Relaxed structures from a DFT study of C at the Σ9 (114)[1-10] symmetric tilt grain boundary in bcc W

They can include metastable forms and reference structures, such as a clean host or a free molecule. Learned potentials proposed many of the starting structures, and made any amorphous part.

A bicrystal and its third vector (CW136), relaxed in r2SCAN:
137
Lattice="8.9633 0 0 0 9.507 0.0078 0 0.0214 26.11" pbc="T T T"
W 3.361 2.412 0.056
W 7.843 2.415 0.057
W 1.12 7.174 0.055
W 5.603 7.174 0.055
W 1.119 4.506 0.324
W 5.604 4.506 0.323
W 3.361 9.259 0.344
W 7.843 9.261 0.34
W 3.361 6.638 1.447
W 7.843 6.639 1.447
W 1.12 1.886 1.45
W 5.602 1.886 1.45
W 3.361 4.043 2.114
W 7.843 4.043 2.117
W 1.12 8.796 2.118
W 5.603 8.796 2.118
W 3.361 1.347 2.864
W 7.843 1.348 2.865
W 1.12 6.101 2.861
W 5.602 6.101 2.861
W 1.122 3.481 3.602
W 5.601 3.481 3.602
W 3.361 8.233 3.603
W 7.843 8.234 3.603
W 1.12 0.819 4.366
W 5.602 0.819 4.366
W 3.361 5.572 4.367
W 7.843 5.572 4.366
W 3.361 2.944 5.093
W 7.843 2.944 5.094
W 1.121 7.697 5.095
W 5.602 7.697 5.095
W 3.361 0.303 5.843
W 7.843 0.305 5.845
W 1.121 5.058 5.843
W 5.602 5.058 5.843
W 1.122 2.419 6.596
W 5.601 2.419 6.596
W 3.361 7.172 6.594
W 7.843 7.173 6.597
W 7.843 4.529 7.346
W 1.121 9.285 7.343
W 5.601 9.285 7.343
W 3.361 4.534 7.351
W 3.361 1.899 8.082
W 7.843 1.899 8.081
W 1.119 6.652 8.083
W 5.603 6.652 8.083
W 1.118 4.018 8.824
W 5.605 4.018 8.824
W 3.361 8.762 8.821
W 7.843 8.775 8.824
W 1.122 1.358 9.588
W 5.601 1.358 9.588
W 3.361 6.101 9.584
W 7.843 6.108 9.585
W 1.12 8.241 10.339
W 5.603 8.241 10.339
W 3.361 3.503 10.354
W 7.843 3.492 10.356
W 3.361 0.802 11.001
W 7.843 0.788 11.021
W 1.121 5.534 11.031
W 5.602 5.534 11.031
W 1.119 2.957 11.748
W 5.603 2.957 11.748
W 7.843 7.711 11.739
W 3.361 7.735 11.774
C 3.361 0.092 13.133
W 3.361 2.343 13.124
W 7.843 2.324 13.124
W 1.072 7.048 13.112
W 5.651 7.048 13.112
W 1.18 0.194 13.296
W 5.542 0.194 13.296
W 7.843 4.999 13.311
W 3.361 5.051 13.367
W 1.116 2.905 14.509
W 5.607 2.905 14.509
W 3.361 7.69 14.481
W 7.843 7.669 14.511
W 7.843 0.754 15.213
W 1.125 5.503 15.198
W 5.598 5.503 15.198
W 3.361 0.781 15.261
W 3.361 3.458 15.92
W 7.843 3.452 15.922
W 1.12 8.207 15.916
W 5.603 8.207 15.916
W 1.118 1.319 16.674
W 5.605 1.319 16.674
W 3.361 6.064 16.666
W 7.843 6.069 16.664
W 1.119 3.975 17.434
W 5.604 3.975 17.434
W 3.361 8.719 17.436
W 7.843 8.73 17.431
W 3.361 1.855 18.172
W 7.843 1.853 18.17
W 1.119 6.606 18.163
W 5.604 6.606 18.163
W 3.361 4.493 18.91
W 7.843 4.489 18.913
W 1.121 9.241 18.911
W 5.602 9.241 18.911
W 1.121 2.378 19.666
W 5.602 2.378 19.666
W 3.361 7.128 19.666
W 7.843 7.128 19.661
W 3.361 0.264 20.413
W 7.843 0.265 20.414
W 1.121 5.018 20.412
W 5.602 5.018 20.412
W 1.121 7.652 21.149
W 5.602 7.652 21.149
W 3.361 2.899 21.155
W 7.843 2.899 21.153
W 1.121 0.776 21.888
W 5.602 0.776 21.888
W 3.361 5.53 21.888
W 7.843 5.529 21.889
W 1.122 3.441 22.659
W 5.601 3.441 22.659
W 3.361 8.193 22.652
W 7.843 8.194 22.653
W 3.361 1.305 23.418
W 7.843 1.306 23.417
W 1.12 6.06 23.416
W 5.603 6.06 23.416
W 3.361 4.019 24.102
W 7.843 4.016 24.097
W 1.121 8.769 24.091
W 5.602 8.769 24.091
W 1.121 1.838 24.806
W 5.602 1.838 24.806
W 3.361 6.6 24.806
W 7.843 6.597 24.805

A bicrystal and its third vector (CW68), relaxed in r2SCAN:
69
Lattice="6.7224 -4.7535 -0.0071 2.2408 4.7535 0.0071 -0.0002 0.0389 26.1365" pbc="T T T"
W 5.6 -2.33 0.054
W 3.363 2.426 0.06
W 3.358 -0.238 0.327
W 7.845 -0.242 0.338
W 1.121 1.891 1.452
W 5.603 1.891 1.454
W 1.121 -0.707 2.118
W 5.603 -0.706 2.115
W 5.602 -3.401 2.861
W 3.362 1.353 2.867
W 3.361 -1.269 3.601
W 7.843 -1.269 3.601
W 1.121 0.823 4.37
W 5.602 0.823 4.371
W 5.602 -1.807 5.091
W 3.362 2.947 5.1
W 7.842 0.307 5.85
W 3.362 0.307 5.85
W 3.362 -2.331 6.593
W 7.842 -2.331 6.594
W 1.121 -0.22 7.342
W 5.602 -0.218 7.345
W 5.604 -2.851 8.081
W 3.36 1.901 8.089
W 3.358 -0.745 8.825
W 7.848 -0.732 8.825
W 5.601 1.348 9.594
W 1.123 1.363 9.589
W 5.603 -1.269 10.339
W 3.359 3.507 10.351
W 3.372 0.81 11.006
W 7.835 0.791 11.034
W 7.842 -1.797 11.75
W 3.361 -1.763 11.786
W 5.645 -2.466 13.138
C 3.358 0.09 13.146
W 3.317 2.308 13.145
W 1.164 0.219 13.167
W 5.57 0.213 13.165
W 3.364 -1.77 14.491
W 7.841 -1.8 14.525
W 3.375 0.809 15.284
W 7.836 0.789 15.253
W 5.604 -1.271 15.938
W 3.361 3.506 15.94
W 5.602 1.344 16.697
W 1.125 1.358 16.699
W 3.359 -0.75 17.454
W 7.849 -0.737 17.453
W 5.605 -2.858 18.194
W 3.361 1.893 18.201
W 1.121 -0.225 18.934
W 5.603 -0.223 18.932
W 3.363 -2.337 19.686
W 7.843 -2.337 19.684
W 3.362 0.304 20.441
W 7.843 0.304 20.441
W 5.602 -1.815 21.174
W 3.363 2.94 21.18
W 1.122 0.816 21.918
W 5.602 0.815 21.916
W 3.362 -1.274 22.679
W 7.843 -1.273 22.678
W 5.604 -3.41 23.44
W 3.361 1.345 23.447
W 1.121 -0.699 24.116
W 5.602 -0.698 24.117
W 1.12 1.881 24.837
W 5.603 1.88 24.836
